Relaxed structures: P-4m2 AlInAs2(112) [zincblende (110)] on Fd-3m MgAl2O4(100)

2 cells of AlInAs2(112) on 3 of MgAl2O4(100), with [1-10] along [011]; the film is strained by +2.9% and −2.6% in the plane and +0.5% along its normal. The learned potential PET-MAD placed the film on the substrate, for up to three pairs of terminations. DFT then relaxed up to 6 Å on each side of the interface, with the rest of the substrate held and the rest of the film rigid, and the same atoms of each slab alone.

The interface (76 Al, 44 As, 22 In, 27 Mg and 108 O atoms), relaxed in r2SCAN+rVV10:
277
Lattice="5.7005 0 0 0 17.1015 0 0 0 56" pbc="T T F"
O 1.285 3.203 7.469
O 1.285 8.904 7.469
O 1.285 14.604 7.469
O 4.088 4.568 8.018
O 4.088 10.269 8.018
O 4.088 15.969 8.018
Al 5.66 3.941 8.103
Al 5.66 9.642 8.103
Al 5.66 15.342 8.103
Mg 2.751 3.095 8.64
Mg 2.751 8.796 8.64
Mg 2.751 14.496 8.64
O 5.614 1.124 9.714
O 5.614 6.825 9.714
O 5.614 12.525 9.714
O 2.785 1.272 9.819
O 0.094 4.374 9.844
Al 4.183 5.614 9.752
O 2.785 6.973 9.819
O 0.094 10.075 9.844
Al 4.183 11.314 9.752
O 2.785 12.673 9.819
O 0.094 15.775 9.844
Al 4.183 17.015 9.752
Al 1.347 0.054 10.078
O 2.715 4.439 10.089
Al 1.347 5.754 10.078
O 2.715 10.139 10.089
Al 1.347 11.455 10.078
O 2.715 15.84 10.089
Mg 0.008 2.702 10.883
Mg 0.008 8.403 10.883
Mg 0.008 14.103 10.883
O 4.086 0.012 11.762
O 4.086 5.713 11.762
O 4.086 11.413 11.762
O 1.56 0.078 11.881
Al 2.87 1.448 11.906
Al 2.835 4.283 11.927
O 1.56 5.779 11.881
Al 2.87 7.149 11.906
Al 2.835 9.983 11.927
O 1.56 11.479 11.881
Al 2.87 12.849 11.906
Al 2.835 15.684 11.927
O 1.573 2.844 12.029
O 4.125 2.849 12.007
O 1.573 8.545 12.029
O 4.125 8.55 12.007
O 1.573 14.245 12.029
O 4.125 14.25 12.007
Mg 5.639 5.698 12.929
Mg 5.639 11.399 12.929
Mg 5.639 17.099 12.929
O 2.85 1.578 13.82
O 2.85 4.122 13.82
O 2.85 7.279 13.82
O 2.85 9.823 13.82
O 2.85 12.979 13.82
O 2.85 15.523 13.82
Al 1.425 2.85 13.928
Al 4.275 2.85 13.928
Al 1.425 8.551 13.928
Al 4.275 8.551 13.928
Al 1.425 14.251 13.928
Al 4.275 14.251 13.928
O 0 1.578 14.037
O 0 4.122 14.037
O 0 7.279 14.037
O 0 9.823 14.037
O 0 12.979 14.037
O 0 15.523 14.037
Mg 2.85 0 14.936
Mg 2.85 5.7 14.936
Mg 2.85 11.401 14.936
O 1.272 2.85 15.835
O 4.429 2.85 15.835
O 1.272 8.551 15.835
O 4.429 8.551 15.835
O 1.272 14.251 15.835
O 4.429 14.251 15.835
Al 0 1.425 15.944
Al 0 4.275 15.944
Al 0 7.126 15.944
Al 0 9.976 15.944
Al 0 12.826 15.944
Al 0 15.676 15.944
O 1.272 0 16.052
O 4.429 0 16.052
O 1.272 5.7 16.052
O 4.429 5.7 16.052
O 1.272 11.401 16.052
O 4.429 11.401 16.052
Mg 2.85 2.85 16.951
Mg 2.85 8.551 16.951
Mg 2.85 14.251 16.951
O 0 1.272 17.851
O 0 4.429 17.851
O 0 6.972 17.851
O 0 10.129 17.851
O 0 12.673 17.851
O 0 15.83 17.851
Al 1.425 0 17.959
Al 4.275 0 17.959
Al 1.425 5.7 17.959
Al 4.275 5.7 17.959
Al 1.425 11.401 17.959
Al 4.275 11.401 17.959
O 2.85 1.272 18.068
O 2.85 4.429 18.068
O 2.85 6.972 18.068
O 2.85 10.129 18.068
O 2.85 12.673 18.068
O 2.85 15.83 18.068
Mg 0 2.85 18.967
Mg 0 8.551 18.967
Mg 0 14.251 18.967
O 1.578 0 19.866
O 4.122 0 19.866
O 1.578 5.7 19.866
O 4.122 5.7 19.866
O 1.578 11.401 19.866
O 4.122 11.401 19.866
Al 2.85 1.425 19.975
Al 2.85 4.275 19.975
Al 2.85 7.126 19.975
Al 2.85 9.976 19.975
Al 2.85 12.826 19.975
Al 2.85 15.676 19.975
O 1.578 2.85 20.083
O 4.122 2.85 20.083
O 1.578 8.551 20.083
O 4.122 8.551 20.083
O 1.578 14.251 20.083
O 4.122 14.251 20.083
Mg 0.006 0.007 20.985
Mg 5.698 5.718 20.988
Mg 5.698 11.399 20.988
O 2.855 1.575 21.89
O 2.851 4.124 21.89
O 2.833 7.266 21.888
O 2.833 9.818 21.872
O 2.861 12.988 21.881
O 2.865 15.533 21.884
Al 4.261 2.848 22.025
Al 1.444 2.853 22.015
Al 1.402 8.538 21.979
Al 4.239 8.546 21.991
Al 1.437 14.266 21.975
Al 4.276 14.258 21.968
O 0.025 1.581 22.107
O 0.015 4.121 22.079
O 5.653 7.294 22.13
O 5.667 9.812 22.096
O 0.008 13.006 22.076
O 5.693 15.518 22.105
Mg 2.972 0.017 23.028
Mg 2.908 5.681 23.046
Mg 2.931 11.391 22.968
O 1.254 8.572 23.831
O 4.441 2.854 23.942
Al 5.604 4.301 23.925
O 1.299 14.245 23.857
Al 5.64 1.43 23.986
O 1.233 2.871 23.955
O 4.325 8.597 23.995
Al 5.643 9.993 23.994
O 4.532 11.436 24.005
Al 5.696 12.823 23.962
O 4.415 14.239 23.96
Al 5.684 15.664 23.999
O 4.512 5.72 24.098
Al 5.612 7.176 24.061
O 1.376 11.476 24.14
O 1.382 17.02 24.131
O 4.56 17.09 24.118
O 1.32 5.697 24.179
Mg 2.805 13.965 25.016
Mg 2.648 8.739 25.119
Mg 1.596 2.891 25.825
O 0.329 9.95 25.838
Al 1.323 5.943 25.935
O 0.282 7.309 25.945
O 0.262 12.9 25.927
Al 1.453 16.852 25.887
Al 1.215 11.42 25.956
O 0.314 15.538 25.988
O 0.554 1.257 26.126
O 0.398 4.446 26.261
Al 5.419 14.196 26.957
As 3.279 6.684 27.225
In 4.942 8.831 27.193
As 3.265 11.299 27.163
As 3.272 15.733 27.193
In 4.695 0.817 27.547
Al 4.842 4.738 27.495
As 3.293 2.932 27.624
Al 1.92 11.323 29.21
As 0.474 13.447 29.217
As 0.513 4.864 29.515
In 1.913 7.088 29.453
As 0.439 9.282 29.474
In 1.946 15.595 29.488
As 0.545 0.734 29.627
Al 1.903 2.818 29.602
As 3.272 11.277 31.357
As 3.381 2.708 31.532
Al 4.731 9.25 31.514
In 4.753 13.469 31.464
Al 4.758 0.656 31.566
In 4.689 4.978 31.588
As 3.331 7.212 31.633
As 3.378 15.71 31.645
As 0.484 0.583 33.539
As 0.484 9.133 33.539
In 1.871 2.82 33.62
Al 1.901 7.094 33.623
In 1.871 11.371 33.62
Al 1.901 15.645 33.623
As 0.481 5.056 33.703
As 0.481 13.607 33.703
As 3.334 7.011 35.627
As 3.334 15.562 35.627
In 4.722 0.699 35.708
Al 4.752 4.973 35.711
In 4.722 9.249 35.708
Al 4.752 13.523 35.711
As 3.332 2.934 35.791
As 3.332 11.485 35.791
As 0.484 4.89 37.715
As 0.484 13.44 37.715
Al 1.901 2.851 37.798
In 1.871 7.128 37.796
Al 1.901 11.401 37.798
In 1.871 15.678 37.796
As 0.481 0.812 37.879
As 0.481 9.363 37.879
As 3.334 2.768 39.802
As 3.334 11.319 39.802
Al 4.752 0.729 39.886
In 4.722 5.006 39.883
Al 4.752 9.28 39.886
In 4.722 13.556 39.883
As 3.332 7.241 39.966
As 3.332 15.792 39.966
As 0.484 0.646 41.89
As 0.484 9.197 41.89
In 1.871 2.884 41.971
Al 1.901 7.158 41.973
In 1.871 11.435 41.971
Al 1.901 15.709 41.973
As 0.481 5.12 42.054
As 0.481 13.67 42.054
In 4.699 0.756 44.029
Al 4.737 5.038 44.037
As 3.302 7.073 43.996
In 4.699 9.307 44.029
Al 4.737 13.589 44.037
As 3.302 15.624 43.996
As 3.31 2.997 44.16
As 3.31 11.548 44.16
As 0.496 4.962 46.04
As 0.496 13.512 46.04
As 0.479 0.869 46.207
Al 1.893 2.905 46.212
In 1.9 7.201 46.248
As 0.479 9.42 46.207
Al 1.893 11.456 46.212
In 1.9 15.752 46.248
Al 4.316 0.809 47.759
In 4.309 5.04 47.819
Al 4.316 9.36 47.759
In 4.309 13.59 47.819
As 3.046 2.803 48.381
As 3.046 11.354 48.381
As 3.215 7.316 48.547
As 3.215 15.867 48.547

The strained slab of P-4m2 AlInAs2(112) [zincblende (110)] alone (22 Al, 44 As and 22 In atoms), relaxed in r2SCAN+rVV10:
88
Lattice="5.7005 0 0 0 17.1015 0 0 0 34.56" pbc="T T F"
As 3.229 6.958 6.526
As 3.23 15.508 6.526
As 3.027 2.925 6.687
As 3.026 11.475 6.686
In 4.302 0.696 7.241
In 4.302 9.247 7.24
Al 4.303 4.912 7.338
Al 4.304 13.462 7.337
In 1.894 7.086 8.811
In 1.894 15.636 8.811
Al 1.893 2.809 8.872
As 0.479 4.854 8.873
Al 1.893 11.36 8.871
As 0.479 13.404 8.873
As 0.485 0.764 9.036
As 0.485 9.315 9.036
As 3.312 2.725 10.921
As 3.312 11.276 10.92
Al 4.729 0.675 11.039
In 4.695 4.973 11.045
Al 4.729 9.226 11.039
In 4.695 13.523 11.045
As 3.286 7.197 11.069
As 3.286 15.748 11.069
As 0.476 0.596 13.023
As 0.476 9.147 13.023
In 1.864 2.834 13.104
Al 1.894 7.108 13.106
In 1.864 11.385 13.104
Al 1.894 15.659 13.106
As 0.474 5.07 13.187
As 0.474 13.62 13.187
As 3.326 7.025 15.11
As 3.326 15.576 15.11
In 4.714 0.712 15.191
Al 4.744 4.986 15.194
In 4.714 9.263 15.191
Al 4.744 13.537 15.194
As 3.324 2.948 15.274
As 3.324 11.499 15.274
As 0.476 4.904 17.198
As 0.476 13.454 17.198
Al 1.894 2.865 17.281
In 1.864 7.141 17.279
Al 1.894 11.415 17.281
In 1.864 15.692 17.279
As 0.474 0.826 17.362
As 0.474 9.377 17.362
As 3.326 2.782 19.286
As 3.326 11.332 19.286
Al 4.744 0.743 19.369
In 4.714 5.019 19.367
As 3.324 7.255 19.45
Al 4.744 9.293 19.369
In 4.714 13.57 19.367
As 3.324 15.806 19.45
As 0.476 0.66 21.373
As 0.476 9.211 21.373
In 1.864 2.898 21.454
As 0.474 5.133 21.537
Al 1.894 7.172 21.457
In 1.864 11.448 21.454
As 0.474 13.684 21.537
Al 1.894 15.722 21.457
In 4.692 0.77 23.512
Al 4.729 5.052 23.521
As 3.295 7.087 23.479
In 4.692 9.32 23.512
Al 4.729 13.602 23.521
As 3.295 15.638 23.479
As 3.303 3.011 23.644
As 3.303 11.562 23.644
As 0.488 4.976 25.523
As 0.488 13.526 25.523
As 0.471 0.883 25.69
Al 1.886 2.919 25.695
In 1.893 7.215 25.731
As 0.471 9.434 25.69
Al 1.886 11.47 25.695
In 1.893 15.766 25.731
Al 4.308 0.823 27.243
Al 4.308 9.374 27.243
In 4.301 5.053 27.302
In 4.301 13.604 27.302
As 3.039 2.817 27.864
As 3.039 11.367 27.864
As 3.208 7.33 28.031
As 3.208 15.881 28.031
